Relaxed structures from a DFT study of interstitial Cu in GaAlAs2 (P-4m2)

They can include metastable forms and reference structures, such as a clean host or a free molecule. Learned potentials proposed many of the starting structures, and made any amorphous part.

A periodic cell (Al12As24CuGa12, charge +1), relaxed in r2SCAN:
49
Lattice="-4.0142 -8.0284 -5.6691 4.0142 -8.0284 5.6691 -8.0284 4.0142 5.6691" pbc="T T T"
Cu -4.008 -8.027 -2.826
Al -6.039 -6.009 -2.836
As -2.022 -12.049 -1.428
As -6.06 -8.029 -1.395
As -1.967 -8.032 -1.387
As -6.018 -4.013 -1.427
As -2.027 -4.016 -1.43
Ga -4.015 -8.033 0.047
Ga -8.023 -4.012 -0.01
Ga -4.023 -4.006 0.004
As -0.007 -14.02 1.385
As -4.014 -10.051 1.427
As 0.001 -10.042 1.44
As -8.021 -6.005 1.425
As -4.011 -6.008 1.42
As 0 -6.019 1.442
As -8.026 -2.014 1.413
As -4.013 -2.001 1.415
As 0.001 -2.036 1.386
Al -6.019 -10.038 2.834
Al -2.014 -10.033 2.843
Al -10.022 -6.031 2.836
Al -6.013 -6.028 2.834
Al -2.016 -6.023 2.843
Al -10.023 -2.005 2.828
Al -6.021 -2.01 2.824
Al -2.019 -2.019 2.833
As -6.009 -12.043 4.236
As -6.005 -8.034 4.238
As -2.011 -8.028 4.243
As 1.989 -8.035 4.235
As -6.004 -4.015 4.229
As -1.998 -4.015 4.243
As -6.021 0.006 4.222
Ga -8.023 -7.961 5.612
Ga -8.033 -0.071 5.615
Ga -4.008 -8.029 5.674
Ga -0.008 -8.031 5.664
Ga -7.942 -4.015 5.72
Ga -4.004 -4.024 5.66
Ga -0.004 -4.02 5.675
Ga -4.089 -0.001 5.726
As -4.01 -6.023 7.084
As -0.002 -6.03 7.081
As -4.009 -2.026 7.091
Al -6.005 -6.024 8.5
Al -2.005 -6.01 8.491
Al -6.008 -2.012 8.506
Ga -4.016 -4.012 11.287

A periodic cell (Al12As24CuGa12, charge -1), relaxed in r2SCAN:
49
Lattice="-4.0142 -8.0284 -5.6691 4.0142 -8.0284 5.6691 -8.0284 4.0142 5.6691" pbc="T T T"
Al -6.003 -6.046 -2.856
Al -2.041 -6.032 -2.759
As -2.02 -11.822 -1.566
As -5.953 -4.012 -1.481
As -5.977 -8.049 -1.437
As -2.012 -3.976 -1.439
As -2.031 -7.968 -1.274
Ga -0.075 -12.001 -0.07
Ga -3.953 -12.024 -0.043
Ga -7.895 -4.105 -0.02
Ga -3.999 -3.998 0.007
Ga -0.075 -0.096 0.018
Ga -4.015 -8.023 0.101
Ga 0.005 -8.02 0.066
Cu -10.009 -3.536 1.044
As -0.021 -14.001 1.365
As -4.027 -10.06 1.446
As 0.015 -10.047 1.411
As -7.954 -6.103 1.383
As 0.016 -5.999 1.434
As -0.098 -2.117 1.399
As -8.031 -1.984 1.409
As -4.036 -2.002 1.423
As -4.023 -5.982 1.453
Al -10.05 -5.561 2.547
Al -6.024 -10.06 2.837
Al -1.991 -10.017 2.809
Al -1.995 -5.998 2.831
Al -6.037 -2.035 2.841
Al -2.037 -2.047 2.849
Al -6.015 -6.045 2.86
Al 2.012 -5.902 2.86
As -6 -12.07 4.215
As -1.993 -8.018 4.221
As 1.988 -7.971 4.199
As -6.008 -0.022 4.235
As -6.023 -8.053 4.254
As -6.047 -4.032 4.259
As -2.017 -4.025 4.282
Ga -3.968 -0.062 5.646
Ga -8.038 -0.05 5.641
Ga -3.995 -8.022 5.663
Ga 0.012 -8.024 5.662
Ga -4.032 -4.027 5.689
As -4.015 -6.025 7.092
As 0.014 -6.011 7.069
As -4.019 -2.03 7.098
Al -6.023 -5.988 8.497
Al -1.991 -6.044 8.486

A periodic cell (Al12As24CuGa12, atomic moments summing to 0.5 μB), relaxed in r2SCAN:
49
Lattice="-4.0142 -8.0284 -5.6691 4.0142 -8.0284 5.6691 -8.0284 4.0142 5.6691" pbc="T T T"
Al -2.03 -10.009 -2.829
Cu -4.032 -8.026 -2.818
Al -6.007 -6.046 -2.833
As -2.014 -4.035 -1.463
As -2.008 -12.022 -1.439
As -6.088 -8.032 -1.362
As -1.976 -8.02 -1.371
As -6.01 -4.024 -1.438
Ga -4.001 -12.048 -0.004
Ga -4.027 -8.028 0.05
Ga -8.024 -4.015 -0.023
Ga -3.997 -4.008 -0.017
As -0.003 -14.012 1.366
As -4.015 -10.051 1.429
As 0.001 -10.038 1.431
As -8.053 -5.982 1.441
As -4.017 -5.997 1.423
As -0.002 -6.014 1.436
As -8.029 -2.02 1.405
As -4.005 -2.022 1.423
As -0.003 -2.048 1.366
Al -6.022 -10.04 2.828
Al -2.008 -10.033 2.84
Al -6.024 -6.01 2.823
Al -2.013 -6.024 2.841
Al -10.039 -2.027 2.813
Al -6.018 -2.014 2.822
Al -1.994 -1.988 2.834
Al 1.997 -6.027 2.858
As -6.018 -12.045 4.23
As -5.987 -8.021 4.204
As -1.999 -8.03 4.246
As -6.019 -4.013 4.243
As -1.993 -4.006 4.234
As -5.996 -0.005 4.213
As 1.981 -8.04 4.25
Ga -7.992 -7.955 5.607
Ga -8.012 -0.076 5.6
Ga -4.003 -8.031 5.668
Ga -0.005 -8.039 5.691
Ga -7.966 -4.009 5.736
Ga -4.006 -4.023 5.658
Ga -4.085 -0.006 5.771
As -4.007 -6.022 7.082
As 0.016 -6.024 7.088
As -4.035 -2.051 7.119
Al -6.01 -6.023 8.497
Al -1.995 -6.019 8.489
Ga -4.022 -4.015 11.308

A periodic cell (Al12As24CuGa12, charge +1), relaxed in r2SCAN:
49
Lattice="-4.0142 -8.0284 -5.6691 4.0142 -8.0284 5.6691 -8.0284 4.0142 5.6691" pbc="T T T"
Al -6.025 -5.964 -2.856
Al -2.073 -9.996 -2.768
Al -2.01 -5.981 -2.824
As -2.008 -12.013 -1.401
As -6.028 -7.983 -1.413
As -2 -7.977 -1.406
As -2.003 -3.979 -1.416
As -6.03 -3.929 -1.442
Ga -0.009 -16.007 0.007
Ga -4.012 -12.012 0.016
Ga -0.003 -12.008 0.02
Ga -3.986 -8.026 0.025
Ga 0.003 -7.996 0.022
Ga -8.065 -3.961 0.021
Ga -3.992 -3.95 0.013
Ga -0.011 -3.979 0.025
Cu -6.027 -5.905 0.056
As 0.005 -14.013 1.434
As -4.03 -10.017 1.448
As 0.007 -10.002 1.435
As 0.002 -5.985 1.434
As -8.028 -1.968 1.441
As -4.034 -1.959 1.445
As -0.008 -1.956 1.426
As -8.075 -6.003 1.469
As -3.984 -5.99 1.464
Al -2.005 -9.925 2.812
Al -2.014 -1.988 2.825
Al -6.03 -10 2.864
Al 2.006 -9.994 2.857
Al -6.028 -5.99 2.881
Al -1.955 -5.961 2.897
Al 2.002 -5.984 2.853
Al -6.035 -1.967 2.865
As -6.034 -12.014 4.254
As -6.029 -7.999 4.266
As -2.015 -7.976 4.277
As 2.001 -7.989 4.258
As -6.026 -3.973 4.263
As -2.017 -3.951 4.28
As -6.043 0.043 4.255
Ga -4.027 -7.99 5.69
Ga 0.005 -7.991 5.682
Ga -4.028 -3.99 5.697
Ga -4.06 -0.001 5.691
As -4.022 -5.993 7.112
As -0.014 -5.988 7.101
As -4.016 -1.987 7.117
Al -2.014 -5.985 8.515

A periodic cell (Al12As24CuGa12, charge +1), relaxed in r2SCAN:
49
Lattice="-4.0142 -8.0284 -5.6691 4.0142 -8.0284 5.6691 -8.0284 4.0142 5.6691" pbc="T T T"
Al -6.053 -6.043 -2.85
As -2.021 -4.069 -1.501
As -6.059 -4.03 -1.462
As -2.028 -12.104 -1.419
As -2.033 -8.069 -1.426
As -6.047 -8.039 -1.437
Ga -4.045 -8.055 -0.01
Ga -0.017 -8.053 -0.02
Ga -4.065 -4.061 -0.048
Ga -8.049 -4.047 -0.018
Cu -2.005 -2.217 0.13
As -0.031 -14.063 1.411
As -4.043 -10.055 1.404
As -0.036 -10.059 1.394
As -8.042 -6.053 1.395
As -0.029 -6.058 1.409
As -4.032 -6.041 1.395
As -8.042 -2.027 1.382
As -4.086 -2.019 1.424
As 0.039 -2.012 1.447
Al -6.046 -10.059 2.817
Al -2.037 -10.051 2.806
Al 1.986 -6.052 2.807
Al -6.038 -6.048 2.809
Al -2.037 -6.038 2.814
Al -10.045 -2.109 2.775
Al -9.98 -6.078 2.881
Al -6.1 -2.049 2.869
Al -2.034 -2.021 2.854
As -6.032 -12.07 4.215
As -6.045 -8.053 4.216
As 1.978 -8.083 4.242
As -2.044 -8.05 4.21
As -6.039 -4.059 4.237
As -2.029 -4.042 4.225
As -6.028 -0.016 4.22
Ga -4.044 -8.042 5.635
Ga -8.011 -12.041 5.654
Ga -8.035 -8.052 5.65
Ga -0.069 -8.018 5.657
Ga -4.028 -4.04 5.652
Ga -0.029 -4.024 5.654
Ga -8.014 -0.044 5.656
Ga -4.034 -0.036 5.659
As -4.027 -6.048 7.061
As -0.024 -6.028 7.073
As -4.036 -2.043 7.076
Al -6.045 -6.049 8.436
Al -2.032 -6.044 8.478

A periodic cell (Al12As24CuGa12, atomic moments summing to 0.4 μB), relaxed in r2SCAN:
49
Lattice="-4.0142 -8.0284 -5.6691 4.0142 -8.0284 5.6691 -8.0284 4.0142 5.6691" pbc="T T T"
Al -6.023 -6.01 -2.852
Al -2.01 -10.019 -2.781
As -1.999 -12.034 -1.397
As -6.027 -8.007 -1.421
As -2.02 -8.008 -1.399
As -6.042 -4.02 -1.431
As -2.009 -4.03 -1.413
Ga -4.019 -12.038 0.009
Ga 0.012 -12.041 0.03
Ga -4.026 -8.019 0.022
Ga -0.025 -8.024 0.035
Ga -4.029 -4.024 -0.032
Ga -0.011 -4.008 0.013
Ga -8.062 -7.888 0.073
Ga -7.999 -3.962 0.057
As -3.975 -1.998 1.345
As 0.033 -14.047 1.447
As -4.014 -10.032 1.425
As 0 -10.032 1.45
As -4.04 -6.005 1.428
As -0.012 -6.008 1.442
As 0.051 -1.989 1.407
As -8.013 -5.94 1.514
As -7.9 -2.006 1.521
Al -2.035 -6.014 2.831
Al 1.998 -5.996 2.845
Al -9.975 -2.008 2.836
Al -1.973 -1.995 2.754
Al -5.998 -10.022 2.866
Al -2.013 -10.033 2.851
Al 1.991 -10.038 2.883
Al -5.998 -6.028 2.899
Al -5.822 -2.002 2.957
As -2.023 -8.016 4.238
As 2.03 -8.003 4.24
As -5.979 -12.018 4.276
As -5.995 -8.03 4.297
As -6.034 -4.043 4.306
As -2.02 -4.013 4.251
As -6.024 0.043 4.287
Cu -3.571 -2.01 4.633
Ga 0.003 -8.015 5.622
Ga -8.005 -12.013 5.665
Ga -3.983 -8.074 5.726
Ga -4.061 -4.137 5.772
As -0.004 -6.03 7.08
As -4.003 -1.992 7.125
As -4 -6.098 7.186
Al -1.97 -5.997 8.549

A periodic cell (Al12As24CuGa12, atomic moments summing to 0.4 μB), relaxed in r2SCAN:
49
Lattice="-4.0142 -8.0284 -5.6691 4.0142 -8.0284 5.6691 -8.0284 4.0142 5.6691" pbc="T T T"
Al -5.943 -6.049 -2.81
As -1.972 -4.046 -1.45
As -1.946 -12.047 -1.442
As -1.976 -8.074 -1.449
As -5.93 -8.047 -1.407
As -5.938 -4.056 -1.39
Ga -4.019 -11.953 0.049
Ga -7.952 -8.047 -0.016
Ga -3.935 -8.023 0.039
Ga -11.981 -4.066 0.005
Ga -7.968 -4.055 0.002
Ga -3.929 -4.089 0.047
As 0.075 -6.057 1.32
As 0.044 -14.083 1.401
As 0.036 -10.061 1.41
As -7.945 -6.058 1.42
As -7.978 -2.055 1.434
As 0.049 -2.068 1.405
As -3.941 -10.01 1.484
As -3.848 -6.061 1.496
As -3.947 -2.099 1.482
Al -5.917 -6.065 2.821
Al -9.982 -6.043 2.796
Al -9.996 -2.047 2.828
Al -5.966 -10.062 2.86
Al -1.93 -10.09 2.872
Al -1.764 -6.06 2.939
Al -5.977 -2.051 2.857
Al -1.927 -2.022 2.861
As -5.964 -12.08 4.242
As 2.08 -8.073 4.237
As -5.973 -4.069 4.235
As -5.948 -0.022 4.227
As -5.974 -8.056 4.251
As -1.978 -8.107 4.274
As -1.971 -4.013 4.262
Cu 0.674 -6.039 4.718
Ga -7.991 -4.066 5.617
Ga -7.976 -0.033 5.608
Ga -0.005 -8.178 5.722
Ga -7.978 -8.052 5.668
Ga -3.981 -8.082 5.684
Ga -3.978 -4.041 5.663
As -3.978 -6.052 7.079
As 0.058 -6.059 7.135
As -3.921 -2.033 7.069
Al -5.956 -2.038 8.394
Al -5.991 -6.061 8.481
Al -1.98 -6.049 8.499

A periodic cell (Al12As24CuGa12, charge -1), relaxed in r2SCAN:
49
Lattice="-4.0142 -8.0284 -5.6691 4.0142 -8.0284 5.6691 -8.0284 4.0142 5.6691" pbc="T T T"
Al -2.026 -10.015 -2.781
Al -6.01 -5.988 -2.809
Al -2.016 -5.976 -2.76
As -2.017 -12.029 -1.396
As -6.027 -7.988 -1.397
As -2.015 -7.994 -1.386
As -5.967 -4.021 -1.385
As -2.01 -3.953 -1.386
Ga 0.007 -15.987 0.045
Ga -4.029 -12.007 -0.013
Ga -4.018 -7.963 0.021
Ga 0.006 -7.998 0.029
Ga -0.03 -11.961 0.053
Ga -3.983 -3.942 0.072
Ga -8.049 -4.099 0.168
As -4.003 -9.998 1.388
As 0.021 -5.962 1.421
As 0.012 -13.99 1.454
As 0.012 -9.983 1.478
As -8.044 -6.112 1.484
As -4.012 -5.97 1.465
As -8.046 -2.07 1.542
As -0.002 -1.958 1.454
As -4.024 -1.924 1.455
Al -1.971 -5.924 2.842
Al -6.075 -9.926 2.861
Al -1.97 -9.888 2.916
Al -6.034 -5.96 2.873
Al -6.025 -1.976 2.892
Al -2.015 -1.956 2.87
Cu -4.02 -10.807 3.796
As -6.062 -12.088 4.237
As 2.039 -7.99 4.265
As -6.125 -7.93 4.258
As -1.898 -7.861 4.266
As -6.016 -3.976 4.278
As -2.033 -3.955 4.263
As -6.017 0.049 4.251
Ga -4.002 -8.825 5.099
Ga 0.054 -7.928 5.71
Ga -4.026 -4.112 5.745
Ga -4.029 -0.039 5.682
Ga -8.01 0.055 5.677
As -4.031 -6.189 6.997
As 0.002 -5.942 7.143
As -4.024 -2.045 7.078
Al -5.936 -5.974 8.49
Al -2.099 -6.015 8.451
Al -6.003 -1.978 8.518

A periodic cell (Al12As24CuGa12, charge -1), relaxed in r2SCAN:
49
Lattice="-4.0142 -8.0284 -5.6691 4.0142 -8.0284 5.6691 -8.0284 4.0142 5.6691" pbc="T T T"
Al -1.994 -10.091 -2.767
Al -6.07 -6.069 -2.799
Al -2.086 -6.049 -2.842
As -6.052 -8.057 -1.377
As -2.028 -8.039 -1.418
As -6.013 -4.031 -1.424
As -2.039 -4.024 -1.389
As -1.832 -12.065 -1.32
Ga -3.922 -12.067 -0.025
Ga -4.025 -8.049 0.028
Ga -0.034 -7.995 0.006
Ga -8.044 -4.049 -0.034
Ga -0.019 -4.014 0.029
Ga -0.017 -0.07 0.02
Ga -4.01 -4.023 0.056
As -4.031 -10.072 1.413
As -0.071 -9.947 1.434
As -8.063 -6.033 1.411
As -4.024 -6.044 1.44
As 0.031 -6.011 1.426
As -8.042 -2.043 1.393
As -4.03 -1.999 1.449
As -0.091 -14.202 1.466
As 0.014 -2.029 1.46
Al -6.037 -10.053 2.792
Al -2.038 -10.05 2.831
Al 1.923 -10.021 2.836
Al -6.044 -6.029 2.798
Al -1.985 -6.008 2.806
Al -6.051 -2.007 2.836
Al -2.006 -2.011 2.845
Al 2.016 -5.995 2.895
As -6.057 -12.048 4.231
As -5.961 -8.037 4.15
As -1.905 -8.028 4.196
As -6.054 -4.026 4.227
As -1.966 -4.026 4.24
As -6.057 -0.002 4.239
As 2.012 -8.039 4.261
Ga -3.901 -8.025 5.52
Ga -4.015 -4.001 5.629
Ga 0.034 -8.03 5.705
Ga -4.053 -0.025 5.69
Ga -7.688 -8.065 5.946
As -4.041 -5.988 7.067
As -0.026 -6.027 7.101
As -4.05 -2.032 7.088
Cu -5.561 -8.035 7.258
Al -2.042 -6.026 8.493

A periodic cell (Al12As24CuGa12, atomic moments summing to 0.4 μB), relaxed in r2SCAN:
49
Lattice="-4.0142 -8.0284 -5.6691 4.0142 -8.0284 5.6691 -8.0284 4.0142 5.6691" pbc="T T T"
Ga -4.018 -7.987 -5.634
Al -2.043 -10.034 -2.784
Al -6.018 -5.989 -2.815
Al -2.004 -6 -2.793
As -2.02 -12.048 -1.399
As -6.021 -7.995 -1.411
As -2.012 -8.009 -1.405
As -6.005 -3.992 -1.394
As -2.01 -3.987 -1.402
Ga -4.022 -12.019 0.013
Ga -0.008 -12.026 0.011
Ga -4.015 -7.995 0.013
Ga -3.996 -3.972 0.047
Ga 0.002 -3.989 0.011
Ga -8.03 -4.128 0.139
As -4.007 -10.009 1.437
As 0.039 -10.012 1.403
As -4.013 -5.994 1.445
As 0.007 -5.997 1.423
As -4.01 -1.962 1.446
As -0.005 -1.98 1.436
As 0.008 -14.017 1.451
As -8.051 -6.13 1.493
As -8.032 -2.043 1.457
Al -6.103 -10.002 2.802
Al -1.926 -9.966 2.838
Al -1.989 -5.965 2.841
Al 2.003 -6.014 2.847
Al -6.019 -6.007 2.858
Al -6.016 -1.984 2.858
Al -2.005 -1.972 2.86
Cu -4.022 -10.477 4.026
As -6.053 -8.018 4.237
As -1.959 -7.961 4.247
As 2.025 -8.021 4.249
As -6.019 -3.999 4.24
As -6.034 0.033 4.242
As -6.035 -12.05 4.253
As -2.013 -3.978 4.259
Ga -4.008 -8.145 5.597
Ga 0.03 -7.987 5.69
Ga -4.023 -4.072 5.676
Ga -8.019 -3.982 5.664
Ga -4.029 -0.032 5.651
As -4.016 -6.094 7.058
As 0.007 -5.986 7.112
As -4.06 -2.042 7.051
Al -5.992 -6.013 8.505
Al -2.024 -6.01 8.485

A periodic cell (Al24As48CuGa24, atomic moments summing to 0.5 μB), relaxed in r2SCAN:
97
Lattice="8.0284 0 -11.3381 4.0142 12.0426 -5.6691 8.0284 4.0142 11.3381" pbc="T T T"
Cu 12.028 12.049 -14.155
As 10.037 8.032 -12.76
As 9.983 12.044 -12.71
As 14.091 12.043 -12.716
Ga 12.038 8.029 -11.339
Ga 12.04 12.044 -11.292
As 8.026 2.054 -9.952
As 8.028 6.038 -9.916
As 12.038 6.029 -9.911
As 8.021 10.015 -9.894
As 12.039 10.027 -9.899
As 16.056 14.067 -9.903
Al 6.02 2.005 -8.501
Al 10.032 2.009 -8.504
Al 10.028 6.019 -8.505
Al 10.027 10.033 -8.49
Al 14.051 10.031 -8.49
As 6.021 4.015 -7.092
As 10.017 4.012 -7.093
As 6.032 8.024 -7.103
As 10.029 8.025 -7.089
As 14.044 8.027 -7.084
As 6.032 12.046 -7.106
As 10.023 12.048 -7.089
As 14.044 12.046 -7.088
Ga 8.018 4.026 -5.67
Ga 12.025 4.015 -5.674
Ga 8.026 8.031 -5.669
Ga 12.034 8.023 -5.668
Ga 8.022 12.048 -5.669
Ga 12.032 12.045 -5.674
Ga 16.047 12.045 -5.667
As 4.011 9.999 -4.277
As 12.033 10.043 -4.254
As 4.007 2.025 -4.225
As 8.025 2.027 -4.238
As 4.015 6.003 -4.239
As 8.018 6.031 -4.24
As 12.033 6.022 -4.244
As 8.024 10.043 -4.247
As 16.054 10.043 -4.244
As 12.034 14.051 -4.243
As 16.051 14.061 -4.244
Al 6.014 2.009 -2.826
Al 10.036 2.009 -2.827
Al 6.014 6.017 -2.827
Al 10.03 6.022 -2.834
Al 14.038 6.025 -2.842
Al 6.023 10.029 -2.832
Al 10.036 10.034 -2.837
Al 14.035 10.044 -2.848
Al 18.056 14.048 -2.832
Al 14.039 14.051 -2.834
As 2.022 4.028 -1.439
As 6.016 4.015 -1.413
As 10.03 4.019 -1.42
As 14.035 4.021 -1.427
As 6.013 8.03 -1.419
As 10.029 8.031 -1.422
As 14.02 8.042 -1.442
As 10.056 12.043 -1.423
As 14.053 12.045 -1.425
Ga 16.053 8.098 -0.07
Ga 4.009 4.021 0.002
Ga 8.024 4.011 0.003
Ga 12.033 4.02 -0.003
Ga 8.022 8.013 -0.004
Ga 12.032 8.036 -0.001
Ga 12.055 12.046 -0.001
Ga 16.053 12.042 -0.008
Ga 8.108 12.028 0.063
As 4.011 2.012 1.423
As 8.026 6.02 1.429
As 12.042 6.026 1.423
As 8.029 10.008 1.444
As 12.041 10.043 1.425
As 12.039 14.056 1.422
Al 6.019 2.009 2.839
Al 6.02 6.022 2.836
Al 10.031 6.023 2.836
Al 10.034 10.023 2.839
Al 14.055 10.03 2.824
Al 14.043 14.041 2.834
Al 10.033 14.053 2.834
As 6.004 4.017 4.25
As 10.005 4.018 4.246
As 10.012 12.041 4.235
As 10.031 8.026 4.254
Ga 12.04 11.963 5.617
Ga 8.005 4.021 5.668
Ga 11.954 4.006 5.736
Ga 8.021 8.034 5.67
Ga 12.038 8.014 5.662
As 8.02 6.029 7.093
Al 10.028 6.031 8.501
Al 10.039 10.042 8.494
Ga 8.03 4.013 11.295

A periodic cell (Al24As48CuGa24, charge +1), relaxed in r2SCAN:
97
Lattice="8.0284 0 -11.3381 4.0142 12.0426 -5.6691 8.0284 4.0142 11.3381" pbc="T T T"
Cu 12.048 12.043 -14.159
As 10.037 8.028 -12.756
As 9.999 12.043 -12.727
As 14.092 12.042 -12.728
Ga 12.042 8.023 -11.338
Ga 12.046 12.041 -11.285
As 8.03 2.042 -9.942
As 8.029 6.033 -9.907
As 12.046 6.021 -9.916
As 8.033 10.021 -9.909
As 12.042 10.02 -9.909
As 16.052 14.062 -9.91
Al 10.056 2.027 -8.5
Al 10.043 6.023 -8.504
Al 10.038 10.035 -8.492
Al 14.048 10.036 -8.494
Al 14.049 14.049 -8.493
As 6.023 4.015 -7.087
As 10.03 4.021 -7.085
As 6.034 8.032 -7.098
As 10.034 8.026 -7.089
As 14.046 8.028 -7.089
As 6.034 12.044 -7.094
As 10.038 12.044 -7.088
As 14.047 12.042 -7.088
Ga 8.026 4.016 -5.667
Ga 12.043 4.021 -5.674
Ga 8.035 8.025 -5.664
Ga 12.041 8.027 -5.669
Ga 8.035 12.041 -5.669
Ga 12.042 12.045 -5.666
Ga 16.049 12.037 -5.666
As 4.015 9.999 -4.272
As 8.033 10.037 -4.252
As 12.041 10.036 -4.251
As 16.051 14.053 -4.258
As 4.019 2.022 -4.242
As 8.028 2.019 -4.239
As 4.013 6.006 -4.234
As 8.033 6.019 -4.246
As 12.039 6.022 -4.25
As 16.052 10.033 -4.249
As 12.04 14.05 -4.247
Al 6.023 2.008 -2.824
Al 6.03 6.019 -2.834
Al 10.038 6.021 -2.834
Al 14.047 6.021 -2.843
Al 6.044 10.014 -2.832
Al 10.039 10.029 -2.838
Al 14.045 10.039 -2.841
Al 18.053 10.039 -2.837
Al 14.048 14.046 -2.84
Al 18.04 14.033 -2.837
As 2.02 4.011 -1.428
As 6.021 4.016 -1.419
As 10.029 4.016 -1.423
As 14.036 4.016 -1.428
As 6.018 8.022 -1.417
As 10.034 8.028 -1.424
As 14.036 8.028 -1.429
As 10.05 12.042 -1.434
As 14.046 12.044 -1.426
Ga 16.057 8.103 -0.052
Ga 4.02 4.015 0.006
Ga 8.026 4.013 0.002
Ga 12.032 4.017 -0.005
Ga 8.03 8.018 -0.005
Ga 12.034 8.032 0.001
Ga 12.048 12.042 0.002
Ga 16.049 12.043 -0.01
Ga 8.112 12.04 0.056
As 4.017 2.003 1.417
As 8.025 6.019 1.421
As 12.036 6.019 1.415
As 8.024 10.018 1.428
As 12.041 10.036 1.421
As 12.042 14.052 1.417
Al 6.022 2.015 2.834
Al 6.023 6.025 2.835
Al 10.031 6.026 2.83
Al 14.027 6.038 2.833
Al 10.036 10.031 2.834
Al 14.043 10.032 2.832
Al 10.04 14.053 2.83
Al 14.043 14.053 2.83
As 6.019 4.019 4.245
As 10.021 4.015 4.237
As 10.029 8.028 4.245
As 10.024 12.044 4.241
Ga 12.044 11.963 5.62
Ga 8.019 4.019 5.669
Ga 11.962 4.014 5.724
Ga 8.022 8.029 5.667
Ga 12.035 8.03 5.657
As 8.024 6.024 7.089
Al 10.029 6.02 8.496
Ga 8.027 4.012 11.291

A periodic cell (Al24As48CuGa24, charge -1), relaxed in r2SCAN:
97
Lattice="8.0284 0 -11.3381 4.0142 12.0426 -5.6691 8.0284 4.0142 11.3381" pbc="T T T"
Ga 12.042 11.939 -16.854
As 10.026 12.021 -12.765
As 14.04 12.007 -12.769
As 9.996 8.024 -12.738
Ga 8.019 7.897 -11.255
Ga 12.012 8.006 -11.337
Ga 12.033 12.025 -11.343
As 8.021 5.791 -10.056
As 12.02 6.028 -9.882
As 8.018 9.986 -9.941
As 12.029 10.021 -9.919
As 16.051 14.018 -9.943
As 8.021 1.942 -9.83
Al 6.12 6.004 -8.573
Al 9.92 6.021 -8.57
Al 6.008 1.999 -8.477
Al 10.033 1.995 -8.478
Al 10.009 10.016 -8.515
Al 14.038 10.024 -8.514
Al 14.052 14.036 -8.522
As 6.014 4.021 -7.106
As 10.018 4.026 -7.115
As 6.023 7.987 -7.123
As 10.027 8.008 -7.11
As 14.037 8.023 -7.093
As 6.066 11.968 -7.097
As 10.022 12.031 -7.108
As 14.047 12.034 -7.103
Ga 8.019 4.001 -5.687
Ga 12.015 3.986 -5.698
Ga 8.021 8.019 -5.695
Ga 12.02 8.012 -5.679
Ga 12.029 12.034 -5.695
Ga 16.05 12.025 -5.675
Ga 8.047 12.04 -5.643
As 4.025 1.963 -4.284
As 8.023 1.997 -4.255
As 4.012 5.987 -4.27
As 8.015 6.013 -4.261
As 12.015 5.986 -4.281
As 12.023 10.035 -4.274
As 12.037 14.028 -4.255
As 16.054 14.032 -4.253
As 4.003 9.901 -4.215
As 8.022 10.015 -4.25
As 16.047 10.035 -4.23
Al 6.012 1.994 -2.85
Al 10.02 6.01 -2.851
Al 10.02 14.03 -2.851
Al 2.054 2.069 -2.829
Al 6.012 6.004 -2.846
Al 2.026 6.055 -2.843
Al 13.991 6.088 -2.838
Al 6.021 9.991 -2.828
Al 10.03 10.022 -2.839
Al 14.011 10.077 -2.843
Al 14.049 14.027 -2.84
Al 18.046 14.02 -2.817
As 13.921 8.1 -1.453
As 13.994 3.945 -1.43
As 6.041 3.999 -1.43
As 10.04 4.003 -1.433
As 2.128 4.083 -1.45
As 6 7.996 -1.41
As 10.003 8.012 -1.427
As 10.031 12.029 -1.427
As 14.064 12.051 -1.403
Ga 16.054 7.215 -0.611
Ga 8.036 3.991 -0.009
Ga 12.014 4.019 0.028
Ga 4.056 4.051 0.015
Ga 8.006 8 -0.003
Ga 11.993 8.068 0.012
Ga 8.015 12.004 -0.016
Ga 12.043 12.027 -0.007
Ga 16.054 16.002 -0.009
As 3.998 2.016 1.415
As 8.02 5.997 1.421
As 12.04 6.04 1.419
As 8.024 10.009 1.419
As 12.051 10.045 1.449
As 12.036 14.048 1.405
Al 6.009 6.012 2.837
Al 10.03 6.007 2.828
Al 10.036 10.013 2.831
Al 10.021 14.007 2.813
Al 14.057 14.004 2.813
As 6.001 3.989 4.228
As 10.044 3.991 4.222
As 10.034 8.011 4.244
As 10.024 12.011 4.239
Ga 8.025 3.998 5.618
Ga 12.055 11.972 5.626
Ga 12.048 7.995 5.655
Ga 8.02 8.052 5.654
As 8.023 5.998 7.015
Cu 8.022 5.216 9.437

A periodic cell (Al12As24CuGa12, charge +1), relaxed in r2SCAN:
49
Lattice="-4.0142 -8.0284 -5.6691 4.0142 -8.0284 5.6691 -8.0284 4.0142 5.6691" pbc="T T T"
Al -2.01 -10.031 -2.825
Al -6.073 -6.028 -2.791
Al -2.008 -6.017 -2.799
As -2.018 -12.044 -1.433
As -6.017 -8.041 -1.419
As -2.009 -8.031 -1.421
As -6.006 -4.005 -1.428
As -2.005 -4.005 -1.418
Ga -0.037 -12.009 0.005
Ga -4.01 -8.031 0.002
Ga -0.008 -8.017 0.005
Ga -7.992 -4.044 0.006
Ga -4.008 -4.02 0.006
Ga -0.005 -4.017 0.011
Ga -0.031 -0.027 -0.002
As -0.034 -14.047 1.445
As -4.005 -10.035 1.417
As 0.004 -10.021 1.427
As -8.039 -6.037 1.429
As -4.004 -6.028 1.42
As -0.002 -6.02 1.425
As -7.995 -2.004 1.448
As -4.009 -2.011 1.415
As 0.005 -2.012 1.428
Al -6.02 -10.035 2.797
Al -2.006 -10.033 2.829
Al 2.001 -10.034 2.845
Al -6.015 -5.981 2.802
Al -2.003 -6.019 2.839
Al -2.006 -2.009 2.832
Al -5.965 -2.012 2.88
As -6.015 -12.069 4.217
As -6.025 -8.009 4.226
As -1.994 -8.031 4.235
As 1.997 -8.019 4.235
As -2.009 -4.013 4.239
As -6.024 -4.025 4.263
As -6.026 0.003 4.259
Cu -6.015 -10.051 5.671
Ga -3.976 -7.997 5.667
Ga 0.001 -8.033 5.672
Ga -4.002 -4.011 5.667
Ga -0.007 -4.001 5.658
Ga -4.009 -0.004 5.667
As -4.027 -6.01 7.098
As 0.005 -6.013 7.073
As -4.024 -2.008 7.084
Al -2.003 -6.071 8.466
Al -6.023 -2.003 8.498
